Relaxed surfaces of Sr4VTa3O12 (P4/mnc)

Miller indices refer to the conventional cell with roughly a = 8.0 Å, c = 8.1 Å. A slab's termination, or an adsorbate's site, needn't be the most stable one. Unless it was free, the lattice is the bulk crystal's, which may come from another functional.

A (100) slab (48 O, 16 Sr, 12 Ta and 4 V atoms, net moment 14.7 μB), relaxed in r2SCAN:
80
Lattice="7.9823 0 0 0 8.0595 0 0 0 31.359" pbc="T T F"
Sr 1.964 2.065 7.846
O 0.466 4.03 7.752
O 3.485 4.03 7.822
Sr 1.964 5.995 7.846
O 2.067 0 9.397
Ta 7.962 4.03 9.525
Ta 4.034 4.03 9.602
O 5.989 4.03 9.575
Ta 4.043 0 9.731
O 3.953 1.995 9.712
O 3.953 6.065 9.712
V 0.007 0 9.784
O 0.095 2.088 9.8
O 0.095 5.971 9.8
O 5.931 0 9.994
O 2.004 4.03 10.044
Sr 6.009 2.091 11.574
O 4.21 4.03 11.63
Sr 6.009 5.969 11.574
O 3.635 0 11.694
Sr 2.001 2.095 11.662
O 7.73 4.03 11.747
Sr 2.001 5.965 11.662
O 0.311 0 11.78
O 5.979 0 13.372
O 1.934 4.03 13.482
Ta 3.991 0 13.671
Ta 7.979 0 13.685
O 3.986 1.96 13.691
O 7.972 2.016 13.72
V 3.981 4.03 13.682
Ta 7.969 4.03 13.668
O 7.972 6.044 13.72
O 3.986 6.099 13.691
O 1.993 0 13.997
O 6.037 4.03 13.981
O 7.702 0 15.617
O 4.262 0 15.654
Sr 1.994 2.017 15.683
Sr 5.985 2.013 15.676
O 0.271 4.03 15.705
O 3.711 4.03 15.742
Sr 1.994 6.043 15.683
Sr 5.985 6.047 15.676
O 2.046 0 17.378
O 5.984 4.03 17.362
O 3.981 2.014 17.639
O 3.981 6.046 17.639
Ta 3.977 0 17.691
V 7.972 0 17.677
O 7.977 2.07 17.668
Ta -0.001 4.03 17.688
Ta 3.988 4.03 17.674
O 7.977 5.99 17.668
O 5.925 0 17.877
O 1.988 4.03 17.987
O 3.739 0 19.612
O 4.302 4.03 19.579
O 0.219 0 19.729
Sr 5.992 1.935 19.697
O 7.626 4.03 19.665
Sr 5.992 6.125 19.697
Sr 2.017 1.939 19.785
Sr 2.017 6.121 19.785
O 5.995 0 21.315
O 1.94 4.03 21.365
O 4.086 1.941 21.559
O 7.945 2.035 21.647
Ta 0.051 4.03 21.628
V 3.998 4.03 21.574
O 7.945 6.024 21.647
O 4.086 6.118 21.559
Ta 0.043 0 21.757
O 1.998 0 21.784
Ta 3.971 0 21.834
O 6.058 4.03 21.962
O 7.476 0 23.537
Sr 5.955 1.965 23.513
Sr 5.955 6.094 23.513
O 4.457 0 23.607

A (100) slab (48 O, 16 Sr, 12 Ta and 4 V atoms, net moment 9 μB), relaxed in r2SCAN with the first 31 atoms held:
80
Lattice="7.9823 0 0 0 8.0595 0 0 0 29.6794" pbc="T T F"
Ta 0 0 11.952
Ta 3.991 0 11.952
O 0 2.015 11.952
O 3.991 1.97 11.952
Ta 0 4.03 11.952
V 3.991 4.03 11.952
O 0 6.045 11.952
O 3.991 6.09 11.952
O 1.998 0 12.214
O 6.036 4.03 12.213
O 4.252 0 13.945
O 7.721 0 13.899
Sr 5.99 2.015 13.945
Sr 5.99 6.045 13.945
Sr 1.999 2.015 13.951
O 0.261 4.03 13.951
O 3.73 4.03 13.997
Sr 1.999 6.045 13.951
O 2.045 0 15.682
O 5.989 4.03 15.682
V 0 0 15.943
Ta 3.991 0 15.943
O 3.991 2.015 15.943
O 0 2.06 15.943
Ta 0 4.03 15.943
Ta 3.991 4.03 15.943
O 0 6 15.943
O 3.991 6.045 15.943
O 5.937 0 16.204
O 1.993 4.03 16.205
O 4.252 4.03 17.89
O 2.064 0 7.823
O 5.969 4.03 7.819
V 0.022 0 8.012
Ta 3.949 0 8.036
O 3.987 2.039 8.013
O 0.012 2.094 8.016
Ta 7.96 4.03 8.04
O 0.012 5.965 8.016
O 3.987 6.021 8.013
O 5.907 0 8.135
O 2.018 4.03 8.141
Ta 4.025 4.03 8.092
Sr 1.965 1.999 9.826
Sr 6.022 1.963 9.814
Sr 1.965 6.06 9.826
Sr 6.022 6.096 9.814
O 4.219 4.03 9.945
O 0.216 0 9.996
O 3.767 0 9.955
O 7.744 4.03 9.951
O 5.988 0 11.695
O 1.943 4.03 11.701
O 3.682 0 17.938
Sr 1.969 1.999 17.917
Sr 6.012 2.002 17.924
O 7.762 4.03 17.938
Sr 1.969 6.06 17.917
Sr 6.012 6.057 17.924
O 0.265 0 18.025
O 5.966 0 19.587
O 1.979 4.03 19.716
O 0.017 2.023 19.941
O 4.009 1.975 19.921
V 4.039 4.03 19.908
O 0.017 6.036 19.941
O 4.009 6.085 19.921
Ta -0.001 0 20.002
Ta 3.999 0 19.99
Ta 0.015 4.03 20.011
O 6.051 4.03 20.146
O 1.997 0 20.281
O 7.5 0 21.848
Sr 5.869 2.058 21.818
Sr 2.184 2.254 21.768
Sr 2.184 5.806 21.768
Sr 5.869 6.001 21.818
O 4.305 0 21.887
O 0.282 4.03 21.919
O 3.876 4.03 22.005

A (110) slab (48 O, 16 Sr, 12 Ta and 4 V atoms, net moment 11.4 μB), relaxed in r2SCAN with the first 32 atoms held:
80
Lattice="8.0595 0 0 0 11.2886 0 0 0 26.6886" pbc="T T F"
V 0 0 12.083
O 2.06 0 12.083
Ta 4.03 0 12.083
O 6 0 12.083
Sr 2.015 2.822 12.079
Sr 6.045 2.822 12.079
Ta 0 5.644 12.083
O 1.97 5.644 12.083
V 4.03 5.644 12.083
O 6.09 5.644 12.083
Sr 2.015 8.466 12.087
Sr 6.045 8.466 12.087
O 4.03 1.594 13.307
O 0 4.051 13.307
O 4.03 7.275 13.344
O 0 9.658 13.344
O 0 1.261 13.713
O 4.03 4.383 13.713
O 0 6.869 13.677
O 4.03 10.064 13.677
Sr 2.015 0.004 14.905
Sr 6.045 0.004 14.905
Ta 0 2.822 14.905
O 2.015 2.822 14.905
Ta 4.03 2.822 14.905
O 6.045 2.822 14.905
Sr 2.015 5.64 14.905
Sr 6.045 5.64 14.905
Ta 0 8.466 14.905
O 2.015 8.466 14.905
Ta 4.03 8.466 14.905
O 6.045 8.466 14.905
O 0 4.17 7.886
O 4.03 4.228 8.013
O 4.03 7.144 7.965
O 0 7.211 7.96
O 0 1.175 8.217
Sr 1.972 5.656 8.216
Sr 6.087 5.656 8.216
O 4.03 10.222 8.258
Ta 4.03 8.588 9.114
Ta 0 2.78 9.152
Sr 1.952 0.067 9.309
Sr 6.108 0.067 9.309
O 2.075 2.714 9.314
O 5.985 2.714 9.314
Ta 4.03 3.009 9.387
Ta 0 8.363 9.41
O 2.02 8.51 9.415
O 6.039 8.51 9.415
O 0 10.142 10.208
O 4.03 1.172 10.425
O 0 4.439 10.562
O 0 1.737 10.908
O 4.03 3.996 10.918
O 0 7.367 10.998
O 4.03 9.633 10.973
O 4.03 1.142 15.909
O 0 4.441 15.989
O 4.03 6.79 15.991
O 0 10.155 15.992
O 0 1.66 16.47
O 4.03 3.974 16.474
O 0 7.372 16.525
O 4.03 9.619 16.488
O 1.959 0.016 17.604
O 6.101 0.016 17.604
V 0 5.556 17.627
V 4.03 0.168 17.659
O 2.083 5.646 17.656
O 5.976 5.646 17.656
Ta 4.03 5.827 17.786
Sr 2.041 8.538 17.838
Sr 6.019 8.538 17.838
Ta 0 11.177 17.755
Sr 2.093 2.822 17.897
Sr 5.967 2.822 17.897
O 4.03 1.623 18.673
O 4.03 7.378 18.785
O 0 9.629 18.766
